Relaxed point defects in Ga2GeTe (I-42d)

Each is one defect in a periodic cell, named by the atoms that it adds and removes. Nearby atoms may have rearranged, and its site needn't be the most stable one. Unless it was free, the lattice is the bulk crystal's, which may come from another functional.

One interstitial Ge atom (Ga24Ge13Te12, charge +2), relaxed in r2SCAN:
49
Lattice="2.9815 -8.9445 -5.9672 2.9815 8.9445 -5.9672 8.9445 -2.9815 5.9672" pbc="T T T"
Ge 6 -2.932 -8.928
Ge 5.955 2.968 -8.934
Ga 4.463 1.719 -7.464
Ga 4.555 -4.165 -7.421
Ga 7.483 -1.706 -7.444
Ge 3.016 -8.922 -5.952
Te 5.984 -5.974 -5.955
Ge 3.005 -2.996 -5.962
Ge 3.011 3.053 -5.989
Ge 8.944 -2.946 -5.948
Te 5.975 0.023 -5.948
Te 11.937 0.002 -5.949
Ga 7.717 -4.466 -4.495
Ga 4.243 -1.5 -4.495
Ga 10.2 -1.497 -4.451
Ga 7.702 1.53 -4.451
Ga 4.227 -7.45 -4.443
Ga 13.721 -4.438 -4.447
Ga 4.225 4.537 -4.448
Te 5.99 -8.925 -2.977
Te 5.909 -3.06 -3.021
Te 11.929 -2.991 -2.976
Ge 8.956 0.021 -2.988
Te 5.973 3.032 -2.98
Ge 8.874 -5.895 -2.915
Ge 3.126 -0.045 -2.91
Ga 7.348 -1.322 -1.633
Ga 10.571 1.38 -1.648
Ga 7.447 -7.217 -1.453
Ga 10.491 -4.756 -1.5
Ga 4.561 1.298 -1.477
Ga 7.432 4.789 -1.489
Ga 10.43 -10.718 -1.45
Ga 4.442 -4.776 -1.443
Ga 1.544 -1.193 -1.444
Ge 5.986 -5.962 0.013
Te 3.006 -2.971 0.017
Te 8.974 -2.996 0.018
Ge 6 -0.022 0.016
Te 8.962 3.029 0.006
Ge 8.992 -0.005 0.081
Ga 10.736 -7.479 1.479
Ga 7.175 -4.455 1.502
Ga 4.74 -1.497 1.533
Ga 10.867 -1.515 1.601
Ga 7.114 1.558 1.598
Te 9.045 -5.868 2.913
Ge 5.982 -2.975 3.003
Te 8.991 0.019 3.077

One interstitial Ge atom (Ga24Ge13Te12, charge -2), loosely relaxed in r2SCAN:
49
Lattice="2.9815 -8.9445 -5.9672 2.9815 8.9445 -5.9672 8.9445 -2.9815 5.9672" pbc="T T T"
Ge 5.947 -3.105 -9.131
Te 8.864 -0.013 -8.927
Ge 5.897 2.927 -8.939
Ga 4.44 -4.236 -7.545
Ga 7.229 -1.851 -7.534
Ga 4.536 1.476 -7.515
Ge 5.352 -0.603 -6.616
Te 5.926 -6.013 -6.053
Ge 8.787 -2.921 -5.973
Te 11.773 -0.078 -5.982
Ge 3.263 2.82 -5.953
Ga 4.058 -1.582 -4.716
Te 6.763 -0.048 -4.565
Ga 4.191 -7.433 -4.492
Ga 7.626 -4.505 -4.514
Ga 13.637 -4.455 -4.466
Ga 9.799 -1.336 -4.456
Ga 4.313 4.416 -4.545
Ga 8.119 2.017 -4.054
Te 11.774 -2.984 -3.135
Ge 3.018 -0.053 -3.094
Ge 8.889 -5.979 -3.037
Te 5.874 -3.051 -3.012
Te 6.022 3.21 -2.832
Ge 9.172 0.244 -2.701
Ga 10.421 -4.761 -1.571
Ga 7.447 -1.15 -1.578
Ga 4.54 1.204 -1.643
Ga 10.427 -10.668 -1.502
Ga 7.425 -7.211 -1.506
Ga 4.438 -4.763 -1.518
Ga 1.514 -1.162 -1.519
Ga 7.494 4.911 -1.356
Ga 10.764 1.277 -1.261
Ge 11.77 -6.158 -0.07
Te 9.017 -2.921 -0.06
Ge 11.909 -11.913 -0.01
Ge 6.042 -5.832 -0.033
Te 2.999 -2.948 -0.027
Ge 5.954 0.022 -0.049
Te 8.978 3.008 -0.013
Ga 7.264 -4.351 1.44
Ga 7.183 1.521 1.432
Ga 10.587 -7.603 1.451
Ga 10.752 -1.479 1.459
Ga 4.707 -1.42 1.497
Te 8.925 -0.019 2.894
Te 8.991 -5.923 2.964
Ge 5.967 -2.928 2.965

One interstitial Ge atom (Ga24Ge13Te12, charge -4), loosely relaxed in r2SCAN:
49
Lattice="2.9815 -8.9445 -5.9672 2.9815 8.9445 -5.9672 8.9445 -2.9815 5.9672" pbc="T T T"
Ge 6 -2.972 -8.889
Ga 7.517 -1.688 -7.466
Ga 4.434 1.837 -7.459
Ga 4.695 -4.078 -7.124
Ge 9.064 -2.892 -6.006
Te 5.958 0.054 -5.976
Te 5.957 5.921 -5.965
Ge 3.043 8.882 -5.946
Te 6.117 -5.84 -5.776
Ge 3.153 -2.901 -5.808
Ga 4.258 -7.445 -4.494
Ga 10.219 -1.392 -4.471
Ga 7.735 1.518 -4.488
Ga 4.163 4.433 -4.47
Ga 13.713 -4.464 -4.42
Ga 7.975 -4.413 -4.373
Ga 4.275 -1.367 -4.336
Ge 9.128 -6.137 -3.095
Ge 2.726 0.009 -3.131
Te 6.045 -8.917 -3.007
Ge 2.994 -5.965 -3.012
Te 5.982 -3.001 -2.975
Te 11.959 -2.969 -2.971
Ge 8.877 -0.013 -2.989
Te 5.987 3.06 -2.994
Te 11.854 2.875 -2.93
Ga 4.021 1.468 -1.746
Ga 7.624 4.999 -1.669
Ga 10.699 -5.073 -1.598
Ga 10.633 -10.595 -1.461
Ga 7.528 -7.152 -1.518
Ga 4.487 -4.761 -1.503
Ga 1.46 -1.334 -1.544
Ga 7.359 -1.177 -1.465
Ga 9.726 0.675 -0.787
Te 8.995 -3.457 -0.488
Ge 5.595 0.25 -0.517
Te 8.905 3.202 -0.063
Te 9.042 -8.884 0.022
Ge 6.006 -5.951 -0.004
Ge 11.861 -0.098 0.089
Ge 8.171 -0.632 0.935
Ga 6.978 1.484 1.042
Ga 10.339 -1.739 1.244
Ga 4.951 -1.323 1.236
Ga 7.398 -4.489 1.401
Ga 10.737 -7.339 1.555
Ge 6.247 -2.756 2.756
Te 9.371 0.058 3.541

One interstitial Ge atom (Ga24Ge13Te12, charge +1, atomic moments summing to 0.6 μB), loosely relaxed in r2SCAN:
49
Lattice="2.9815 -8.9445 -5.9672 2.9815 8.9445 -5.9672 8.9445 -2.9815 5.9672" pbc="T T T"
Ge 5.98 -2.952 -8.928
Ge 5.959 2.963 -8.932
Ga 4.461 1.729 -7.451
Ga 4.554 -4.192 -7.402
Ga 7.456 -1.709 -7.438
Te 5.994 -5.985 -5.957
Ge 3.008 -3.01 -5.959
Ge 2.996 3.042 -5.976
Ge 3.02 -8.939 -5.94
Ge 8.929 -2.928 -5.948
Te 5.957 0.018 -5.947
Te 11.933 -0.01 -5.944
Ga 7.734 -4.481 -4.502
Ga 4.243 -1.517 -4.482
Ga 7.703 1.53 -4.454
Ga 4.224 4.531 -4.453
Ga 4.231 -7.449 -4.446
Ga 13.709 -4.432 -4.429
Ga 10.185 -1.486 -4.437
Te 5.982 -8.937 -2.971
Ge 8.906 -5.934 -2.952
Te 5.939 -3.063 -3.021
Te 11.918 -2.996 -2.963
Ge 8.949 0.032 -2.973
Te 5.99 3.055 -2.982
Ge 3.117 -0.036 -2.929
Ga 7.391 -1.312 -1.583
Ga 10.544 1.39 -1.596
Ga 7.46 -7.214 -1.467
Ga 4.463 -4.77 -1.463
Ga 10.479 -4.788 -1.491
Ga 4.567 1.31 -1.503
Ga 7.446 4.864 -1.493
Ga 10.439 -10.733 -1.435
Ga 1.553 -1.189 -1.447
Ge 5.986 -5.968 0.004
Te 3.013 -2.974 0.009
Te 8.983 -3.049 0.013
Ge 5.984 -0.017 -0.015
Te 8.938 3.144 -0.029
Ge 8.955 0.042 0.088
Ga 10.733 -7.481 1.489
Ga 7.185 -4.464 1.494
Ga 4.75 -1.478 1.52
Ga 7.171 1.548 1.547
Ga 10.827 -1.52 1.588
Te 9.032 -5.883 2.928
Ge 5.994 -2.956 2.978
Te 8.984 -0.024 3.109

One interstitial Ge atom (Ga24Ge13Te12, charge -1, atomic moments summing to 0.6 μB), loosely relaxed in r2SCAN:
49
Lattice="2.9815 -8.9445 -5.9672 2.9815 8.9445 -5.9672 8.9445 -2.9815 5.9672" pbc="T T T"
Ge 5.962 -3.091 -9.128
Te 8.877 -0.016 -8.94
Ge 5.9 2.934 -8.945
Ga 4.483 -4.247 -7.552
Ga 7.274 -1.834 -7.554
Ga 4.482 1.531 -7.516
Ge 5.414 -0.539 -6.649
Te 5.944 -6.007 -6.042
Ge 8.8 -2.893 -5.965
Te 11.864 -0.029 -5.984
Ge 3.15 2.865 -6
Ga 4.098 -1.542 -4.639
Ga 4.281 4.415 -4.577
Ga 4.203 -7.428 -4.488
Ga 7.637 -4.49 -4.509
Ga 13.647 -4.467 -4.491
Ga 9.99 -1.38 -4.496
Te 6.609 -0.111 -4.412
Ga 8.024 1.985 -4.11
Te 11.792 -2.998 -3.122
Ge 2.991 -0.025 -3.059
Ge 8.887 -5.99 -3.043
Te 5.873 -3.102 -2.969
Ge 9.126 0.142 -2.798
Te 5.991 3.212 -2.847
Ga 10.406 -4.763 -1.577
Ga 4.545 1.208 -1.622
Ga 10.444 -10.677 -1.505
Ga 7.431 -7.226 -1.51
Ga 4.424 -4.79 -1.491
Ga 1.508 -1.175 -1.497
Ga 7.468 -1.227 -1.53
Ga 7.464 4.918 -1.377
Ga 10.648 1.321 -1.336
Ge 11.85 -6.083 -0.108
Ge 5.972 0.005 -0.054
Ge 11.92 -11.907 -0.003
Ge 6.042 -5.86 -0.031
Te 2.998 -2.961 -0.027
Te 9.009 -2.959 -0.038
Te 8.945 3.019 -0.022
Ga 7.186 1.501 1.44
Ga 10.659 -7.515 1.465
Ga 7.246 -4.37 1.459
Ga 10.731 -1.472 1.463
Ga 4.716 -1.432 1.487
Te 8.929 -0.013 2.913
Te 8.982 -5.913 2.963
Ge 5.962 -2.927 2.972

One interstitial Ge atom (Ga24Ge13Te12, charge -3, atomic moments summing to 0.5 μB), loosely relaxed in r2SCAN:
49
Lattice="2.9815 -8.9445 -5.9672 2.9815 8.9445 -5.9672 8.9445 -2.9815 5.9672" pbc="T T T"
Ge 5.992 -2.984 -8.901
Ga 7.476 -1.686 -7.456
Ga 4.465 1.838 -7.498
Ga 4.654 -4.125 -7.217
Ge 9.025 -2.875 -6.002
Te 5.96 0.063 -5.979
Te 6.132 -5.904 -5.854
Ge 3.07 -2.932 -5.914
Ge 2.982 2.964 -5.947
Ge 3.03 8.858 -5.922
Ga 4.265 -7.443 -4.519
Ga 10.214 -1.391 -4.471
Ga 7.744 1.514 -4.457
Ga 4.199 4.458 -4.466
Ga 13.699 -4.483 -4.411
Ga 7.909 -4.409 -4.427
Ga 4.245 -1.442 -4.431
Ge 9.034 -6.069 -3.084
Ge 3.004 -5.951 -3.051
Ge 2.805 -0.038 -3.13
Te 6.018 -8.919 -3.011
Te 5.948 -3.034 -3.043
Te 11.954 -2.953 -2.983
Te 6.007 3.072 -2.991
Ge 8.945 0.016 -2.949
Te 11.84 2.882 -2.941
Ga 4.204 1.354 -1.762
Ga 7.575 5.018 -1.651
Ga 10.597 -4.957 -1.63
Ga 1.442 -1.314 -1.562
Ga 7.389 -1.25 -1.57
Ga 7.487 -7.152 -1.52
Ga 4.475 -4.763 -1.503
Ga 10.536 -10.69 -1.412
Ga 9.712 0.685 -0.686
Te 8.966 -3.294 -0.394
Ge 5.747 0.174 -0.396
Te 8.897 3.244 -0.082
Te 9.016 -8.881 -0.006
Ge 5.994 -5.946 0.004
Te 2.982 -2.997 -0.014
Ga 7.023 1.616 1.098
Ga 10.531 -1.685 1.228
Ge 8.235 -0.465 1.169
Ga 4.866 -1.339 1.295
Ga 7.356 -4.481 1.429
Ga 10.709 -7.338 1.534
Ge 6.177 -2.778 2.777
Te 9.502 -0.239 3.596

One interstitial Ga atom (Ga25Ge12Te12, charge +3), relaxed in r2SCAN:
49
Lattice="2.9815 -8.9445 -5.9672 2.9815 8.9445 -5.9672 8.9445 -2.9815 5.9672" pbc="T T T"
Te 8.909 0.01 -8.965
Ge 6.108 -3.074 -8.92
Ga 4.469 1.696 -7.564
Ga 4.514 -4.287 -7.382
Ga 7.424 -1.592 -7.376
Te 5.956 -6.043 -5.95
Ge 8.855 -2.991 -5.977
Te 11.897 -0.014 -5.966
Te 5.899 0.066 -5.938
Ga 7.655 -4.495 -4.485
Ga 13.703 -4.484 -4.516
Ga 4.206 -1.543 -4.485
Ga 10.173 -1.537 -4.518
Ga 7.795 1.472 -4.492
Ga 4.455 4.418 -4.489
Ga 4.165 -7.453 -4.438
Ge 8.912 -5.966 -3.013
Ge 2.962 -5.897 -2.988
Te 5.939 -3.01 -3.006
Te 11.911 -3.046 -3.007
Ge 2.984 -0.055 -2.994
Ge 8.939 -0.096 -3.006
Te 6.011 2.892 -2.975
Ga 10.409 1.262 -1.617
Ga 7.298 4.843 -1.624
Ga 7.44 -7.206 -1.509
Ga 10.414 -4.78 -1.526
Ga 4.479 -4.738 -1.478
Ga 1.489 -1.27 -1.51
Ga 7.444 -1.295 -1.507
Ga 4.454 1.177 -1.504
Ga 10.29 -10.824 -1.354
Ge 5.964 -0.038 -0.055
Te 8.864 3.037 -0.13
Ge 5.981 -5.964 -0.023
Ge 11.916 -5.965 -0.038
Te 3.028 -2.964 -0.027
Te 8.939 -3.025 -0.045
Ge 0.051 -0.01 -0.009
Ge 11.909 0.039 0.025
Ga 7.095 1.494 1.435
Ga 10.672 -7.451 1.457
Ga 7.189 -4.479 1.47
Ga 10.67 -1.601 1.479
Ga 4.726 -1.453 1.493
Ga 10.534 1.535 1.522
Te 8.95 -5.95 2.95
Ge 5.952 -2.976 2.933
Te 8.866 -0.065 2.976

One interstitial Ga atom (Ga25Ge12Te12, charge +1), relaxed in r2SCAN:
49
Lattice="2.9815 -8.9445 -5.9672 2.9815 8.9445 -5.9672 8.9445 -2.9815 5.9672" pbc="T T T"
Ge 5.971 -2.965 -8.951
Ge 5.932 2.955 -8.942
Ga 7.451 -1.738 -7.461
Ga 4.441 1.706 -7.469
Ga 4.525 -4.189 -7.426
Ge 3.004 -8.936 -5.961
Te 5.974 -5.98 -5.966
Ge 2.989 -3.004 -5.969
Ge 8.924 -2.971 -5.972
Te 5.946 -0.007 -5.963
Te 11.919 -0.004 -5.965
Ge 8.94 2.975 -5.964
Te 5.968 5.955 -5.952
Ga 4.21 -7.451 -4.46
Ga 7.704 -4.476 -4.493
Ga 13.697 -4.448 -4.459
Ga 4.215 -1.519 -4.482
Ga 10.169 -1.503 -4.485
Ga 7.688 1.499 -4.482
Ga 4.207 4.495 -4.465
Te 5.961 -8.938 -2.984
Te 5.898 -3.071 -3.024
Te 11.899 -3.003 -2.988
Ge 8.938 0.005 -3.017
Te 5.962 3.006 -2.988
Ge 8.877 -5.915 -2.934
Ge 3.095 -0.047 -2.922
Ga 7.361 -1.311 -1.622
Ga 10.535 1.329 -1.636
Ga 10.423 -10.725 -1.465
Ga 7.429 -7.214 -1.469
Ga 4.427 -4.782 -1.463
Ga 10.455 -4.769 -1.489
Ga 1.534 -1.213 -1.455
Ga 4.537 1.272 -1.48
Ga 7.43 4.772 -1.501
Te 8.955 -3.037 0.007
Ge 5.986 -0.018 0.008
Ge 11.933 0.032 -0.021
Te 8.946 3.042 -0.003
Ga 8.967 -0.009 0.077
Ga 10.711 -7.478 1.48
Ga 7.168 -4.467 1.487
Ga 4.724 -1.492 1.509
Ga 10.821 -1.54 1.577
Ga 7.121 1.543 1.578
Te 9.018 -5.88 2.917
Ge 5.964 -2.976 2.983
Te 8.976 0.002 3.076

One interstitial Ga atom (Ga25Ge12Te12, charge +2, atomic moments summing to 0.6 μB), relaxed in r2SCAN:
49
Lattice="2.9815 -8.9445 -5.9672 2.9815 8.9445 -5.9672 8.9445 -2.9815 5.9672" pbc="T T T"
Ge 6.056 -3.02 -8.937
Ga 4.489 1.699 -7.535
Ga 4.498 -4.267 -7.397
Ga 7.458 -1.642 -7.402
Te 5.963 -6.016 -5.96
Ge 8.89 -2.99 -5.974
Te 5.919 0.022 -5.965
Te 11.902 -0.025 -5.964
Ga 4.182 -7.452 -4.455
Ga 7.685 -4.496 -4.486
Ga 13.693 -4.444 -4.49
Ga 4.209 -1.536 -4.485
Ga 10.17 -1.52 -4.499
Ga 7.749 1.468 -4.497
Ga 4.394 4.441 -4.502
Te 5.946 -8.936 -3
Ge 8.923 -5.97 -2.999
Ge 2.974 -5.926 -2.994
Te 5.954 -3.006 -3.009
Te 11.907 -3.02 -2.999
Ge 2.989 -0.054 -2.995
Ge 8.923 -0.065 -3.011
Te 5.976 2.909 -2.993
Ga 10.416 1.237 -1.599
Ga 7.31 4.819 -1.615
Ga 7.449 -7.207 -1.496
Ga 10.425 -4.771 -1.516
Ga 4.485 -4.743 -1.495
Ga 1.485 -1.257 -1.505
Ga 7.441 -1.276 -1.506
Ga 4.452 1.191 -1.504
Ga 10.318 -10.811 -1.395
Te 8.86 3.044 -0.106
Ge 5.969 -5.972 -0.019
Ge 11.916 -5.971 -0.024
Te 3.022 -2.971 -0.032
Te 8.929 -3.024 -0.038
Ge 0.037 -0.002 -0.01
Ge 5.96 -0.027 -0.046
Ge 11.927 -0.006 -0.016
Ga 10.676 -7.461 1.468
Ga 7.178 -4.485 1.474
Ga 10.674 -1.599 1.473
Ga 4.729 -1.465 1.484
Ga 7.114 1.477 1.464
Ga 10.518 1.516 1.491
Ge 5.938 -2.987 2.938
Te 8.942 -5.953 2.956
Te 8.863 -0.096 3.021

Te in place of one Ga atom (Ga23Ge12Te13, charge +3), relaxed in r2SCAN:
48
Lattice="2.9815 -8.9445 -5.9672 2.9815 8.9445 -5.9672 8.9445 -2.9815 5.9672" pbc="T T T"
Ge 5.996 -3.025 -8.959
Ge 5.847 3.054 -8.85
Te 9.059 -0.222 -8.747
Ga 4.32 -4.129 -7.548
Ga 7.37 -1.834 -7.36
Ga 4.441 1.623 -7.406
Te 6.046 -5.745 -6.171
Ge 9.033 -2.986 -5.977
Ge 3.006 2.98 -5.981
Te 5.96 5.964 -5.951
Te 5.971 -0.024 -5.925
Ge 8.95 2.991 -5.946
Te 4.36 -7.46 -4.493
Ga 4.186 -1.479 -4.459
Ga 7.735 1.497 -4.463
Ga 4.243 4.436 -4.482
Ga 13.619 -4.491 -4.373
Ga 7.707 -4.395 -4.439
Ga 10.162 -1.475 -4.438
Ge 8.943 -5.962 -3.01
Te 5.926 -2.967 -2.981
Te 11.89 -3.003 -2.962
Ge 2.963 0.023 -2.99
Ge 8.936 0.014 -2.964
Te 5.994 2.993 -2.993
Ga 10.393 -10.582 -1.539
Ga 7.46 -7.157 -1.467
Ga 4.504 -4.702 -1.453
Ga 10.343 -4.702 -1.462
Ga 1.526 -1.276 -1.519
Ga 7.433 -1.221 -1.494
Ga 4.502 1.227 -1.547
Ga 10.469 1.22 -1.507
Ga 7.496 4.704 -1.502
Ge 11.803 5.868 -0.106
Te 8.945 -8.932 0.009
Ge 11.889 -5.896 -0.014
Te 8.915 -2.951 0.001
Ge 5.957 0.041 -0.011
Te 8.99 2.986 -0.007
Ga 10.68 -7.436 1.415
Ga 7.232 -4.474 1.489
Ga 4.806 -1.534 1.461
Ga 10.701 -1.496 1.461
Ga 7.195 1.525 1.453
Te 8.927 0.022 2.927
Te 8.97 -5.973 2.98
Ge 6.004 -3.014 2.986

Te in place of one Ga atom (Ga23Ge12Te13, charge +1), relaxed in r2SCAN:
48
Lattice="2.9815 -8.9445 -5.9672 2.9815 8.9445 -5.9672 8.9445 -2.9815 5.9672" pbc="T T T"
Ge 5.958 -2.916 -9.035
Ge 5.869 3.006 -8.895
Te 9.074 -0.38 -8.619
Ga 4.329 -4.04 -7.656
Ga 4.446 1.635 -7.43
Ga 7.378 -1.963 -7.297
Te 6.086 -5.589 -6.334
Ge 3.008 2.979 -5.984
Ge 8.962 2.962 -5.965
Ge 8.989 -3.061 -5.864
Te 5.972 -0.036 -5.937
Te 11.94 -0.026 -5.903
Te 4.543 -7.405 -4.488
Ga 13.669 -4.365 -4.465
Ga 4.192 -1.487 -4.476
Ga 7.714 1.513 -4.463
Ga 4.214 4.485 -4.496
Ga 7.718 -4.508 -4.399
Ga 10.143 -1.474 -4.433
Ge 8.875 -6.063 -2.956
Te 5.937 -2.988 -2.995
Te 11.863 -3.013 -2.962
Ge 2.984 0.027 -3.006
Ge 8.913 0.023 -2.962
Te 5.987 3.026 -3.005
Ga 10.412 -10.589 -1.553
Ga 4.502 -4.736 -1.477
Ga 10.305 -4.748 -1.465
Ga 1.535 -1.215 -1.495
Ga 7.378 -1.193 -1.487
Ga 10.456 1.223 -1.499
Ga 4.459 1.297 -1.537
Ga 7.484 4.738 -1.461
Ga 7.435 -7.303 -1.433
Ge 11.889 -5.909 -0.031
Te 2.999 -2.978 -0.002
Te 8.889 -2.946 -0.009
Ge 5.898 0.058 0.004
Te 8.997 2.999 0.002
Ga 10.715 -7.447 1.443
Ga 7.234 -4.507 1.498
Ga 4.786 -1.527 1.509
Ga 10.694 -1.495 1.459
Ga 7.183 1.528 1.458
Te 8.92 0.032 2.909
Te 8.994 -5.969 2.993
Ge 6.011 -3.028 2.984
Ge 8.88 -2.943 5.872

Te in place of one Ga atom (Ga23Ge12Te13, charge +2, atomic moments summing to 0.6 μB), relaxed in r2SCAN:
48
Lattice="2.9815 -8.9445 -5.9672 2.9815 8.9445 -5.9672 8.9445 -2.9815 5.9672" pbc="T T T"
Ge 5.971 -2.972 -8.996
Ge 5.858 3.031 -8.869
Te 9.083 -0.31 -8.675
Ga 4.311 -4.081 -7.604
Ga 4.443 1.628 -7.418
Ga 7.369 -1.896 -7.328
Te 6.059 -5.666 -6.256
Ge 3.009 2.98 -5.982
Ge 8.961 2.975 -5.953
Te 5.976 5.959 -5.956
Ge 9.011 -3.023 -5.926
Te 5.972 -0.029 -5.93
Te 11.935 -0.008 -5.925
Te 4.447 -7.434 -4.488
Ga 4.186 -1.48 -4.472
Ga 7.731 1.502 -4.462
Ga 4.229 4.461 -4.487
Ga 7.711 -4.452 -4.421
Ga 13.64 -4.426 -4.419
Ga 10.151 -1.476 -4.435
Ge 8.906 -6.013 -2.987
Te 5.929 -2.975 -2.995
Te 11.872 -3.006 -2.96
Ge 2.969 0.027 -3.006
Ge 8.924 0.015 -2.96
Te 5.995 3.011 -3
Ga 4.475 1.265 -1.553
Ga 10.409 -10.588 -1.54
Ga 4.51 -4.723 -1.466
Ga 10.312 -4.72 -1.464
Ga 1.543 -1.241 -1.498
Ga 7.393 -1.201 -1.493
Ga 10.465 1.219 -1.502
Ga 7.497 4.722 -1.481
Ga 7.453 -7.23 -1.447
Ge 11.835 5.929 -0.096
Ge 11.878 -5.897 -0.024
Te 8.891 -2.942 -0.008
Ge 5.918 0.057 -0.007
Te 8.996 2.991 -0.003
Ga 10.701 -7.441 1.433
Ga 7.242 -4.499 1.497
Ga 4.81 -1.537 1.482
Ga 10.693 -1.495 1.454
Ga 7.187 1.529 1.451
Te 8.921 0.027 2.913
Te 8.992 -5.973 2.996
Ge 6.02 -3.024 2.987

Ga in place of one Te atom (Ga25Ge12Te11, charge +3), loosely relaxed in r2SCAN:
48
Lattice="2.9815 -8.9445 -5.9672 2.9815 8.9445 -5.9672 8.9445 -2.9815 5.9672" pbc="T T T"
Ge 5.926 -2.984 -8.986
Ga 7.503 -1.815 -7.563
Ga 4.399 1.838 -7.597
Ga 4.494 -4.248 -7.475
Te 5.989 -5.938 -5.962
Ge 3.019 -2.977 -6.018
Ge 8.923 2.922 -5.986
Te 5.982 5.935 -5.962
Ge 8.901 -2.944 -5.91
Ga 5.851 0.184 -5.878
Ge 2.99 2.934 -5.911
Ga 13.73 -4.478 -4.574
Ga 4.255 -7.446 -4.524
Ga 10.233 -1.467 -4.507
Ga 4.255 4.457 -4.476
Ga 7.696 -4.46 -4.426
Ga 4.155 -1.57 -4.384
Ga 7.793 1.533 -4.363
Te 5.955 -8.927 -2.981
Ge 3.028 -5.958 -3.018
Ge 8.957 -5.952 -2.98
Te 5.938 -2.998 -2.952
Te 11.953 -2.977 -3.026
Ge 8.929 -0.099 -2.971
Ge 3.017 0.084 -3.004
Te 5.96 2.966 -2.976
Te 11.917 2.95 -2.996
Ge 8.916 5.981 -2.985
Ga 10.484 -10.713 -1.539
Ga 7.48 -7.205 -1.493
Ga 4.456 -4.76 -1.459
Ga 10.451 -4.708 -1.504
Ga 1.56 -1.319 -1.529
Ga 10.409 1.231 -1.521
Ga 7.435 4.764 -1.506
Ga 7.435 -1.28 -1.439
Ga 4.483 1.256 -1.441
Ge 0.08 0.018 -0.071
Te 8.982 -8.974 -0.033
Te 8.916 -3.026 0.016
Ge 5.976 0.015 0.006
Te 8.934 2.993 -0.011
Ga 10.67 -7.452 1.462
Ga 7.156 -4.496 1.532
Ga 4.735 -1.476 1.483
Ga 10.615 -1.505 1.497
Ga 7.187 1.514 1.489
Te 8.944 0.015 2.96

Ga in place of one Te atom (Ga25Ge12Te11, charge -1), relaxed in r2SCAN:
48
Lattice="2.9815 -8.9445 -5.9672 2.9815 8.9445 -5.9672 8.9445 -2.9815 5.9672" pbc="T T T"
Ge 5.92 -2.99 -8.974
Te 8.929 0.008 -8.954
Ga 4.434 -4.207 -7.455
Ga 7.239 -1.599 -7.476
Ga 4.714 1.537 -7.444
Te 5.963 -5.961 -5.992
Ge 8.819 -2.878 -5.978
Te 11.926 -0.007 -5.967
Ge 3.115 2.893 -5.966
Ge 3.005 -2.948 -5.925
Ge 8.946 2.949 -5.906
Te 5.989 5.951 -5.95
Ga 5.953 0.011 -5.793
Ga 4.38 -1.414 -4.598
Ga 7.568 1.39 -4.609
Ga 4.217 -7.431 -4.482
Ga 13.638 -4.482 -4.511
Ga 7.687 -4.438 -4.463
Ga 10.143 -1.475 -4.461
Ga 4.258 4.447 -4.461
Ge 2.989 -5.959 -2.978
Ge 8.948 -5.949 -2.995
Te 5.941 -2.988 -2.966
Te 11.913 -2.982 -3.01
Ge 3.007 -0.082 -3.018
Ge 8.929 0.055 -3.014
Te 5.98 2.994 -2.967
Te 11.941 2.974 -2.966
Ga 10.448 -10.694 -1.485
Ga 7.447 -7.171 -1.484
Ga 4.52 -4.773 -1.479
Ga 10.456 -4.745 -1.484
Ga 1.511 -1.236 -1.471
Ga 7.471 -1.226 -1.517
Ga 4.453 1.213 -1.526
Ga 10.494 1.153 -1.516
Ga 7.379 4.808 -1.516
Te 8.95 -2.977 -0.001
Ge 0.013 -0.002 0.005
Ge 5.975 0.016 -0.035
Te 8.933 2.982 -0.043
Ga 10.709 -7.451 1.484
Ga 7.189 -4.478 1.5
Ga 4.753 -1.464 1.478
Ga 10.739 -1.52 1.498
Ga 7.186 1.502 1.474
Ge 5.963 -2.959 2.986
Te 8.954 -0.01 2.952

Ga in place of one Te atom (Ga25Ge12Te11, charge -3), relaxed in r2SCAN:
48
Lattice="2.9815 -8.9445 -5.9672 2.9815 8.9445 -5.9672 8.9445 -2.9815 5.9672" pbc="T T T"
Ge 5.956 -0.004 -11.915
Te 8.926 -0.025 -8.959
Ge 6.033 -2.967 -8.917
Ge 5.883 2.966 -8.904
Ga 4.458 -4.163 -7.463
Ga 7.272 -1.586 -7.272
Ga 4.638 1.555 -7.28
Ge 3.03 2.958 -6.052
Te 5.946 -5.978 -5.982
Ge 8.894 -2.974 -6.049
Ga 5.957 -0.009 -6
Te 11.909 -0.017 -5.975
Te 5.959 5.949 -5.983
Ge 3 -2.929 -5.932
Ge 8.912 2.921 -5.927
Ga 4.394 -1.314 -4.675
Ga 7.519 1.291 -4.677
Ga 7.718 -4.456 -4.493
Ga 10.121 -1.552 -4.48
Ga 4.159 4.438 -4.473
Ga 4.182 -7.431 -4.438
Ga 13.678 -4.492 -4.43
Ge 2.998 -0.068 -3.054
Ge 8.925 0.051 -3.069
Ge 8.93 -5.97 -2.998
Te 5.936 -2.984 -3.019
Te 11.92 -2.968 -2.991
Te 5.969 2.96 -3.023
Ga 7.475 -1.233 -1.564
Ga 10.42 -10.713 -1.489
Ga 7.421 -7.195 -1.504
Ga 4.509 -4.776 -1.52
Ga 10.464 -4.758 -1.523
Ga 1.491 -1.204 -1.498
Ga 4.452 1.214 -1.547
Ga 10.431 1.176 -1.515
Ga 7.41 4.719 -1.518
Ge 5.97 -0.01 -0.055
Te 8.947 -2.986 -0.025
Te 8.94 2.973 -0.012
Ga 10.731 -7.448 1.471
Ga 7.178 -4.487 1.454
Ga 4.721 -1.471 1.47
Ga 10.741 -1.48 1.464
Ga 7.171 1.481 1.471
Te 8.935 -5.962 2.974
Ge 5.951 -2.989 2.959
Te 8.93 -0.011 2.971
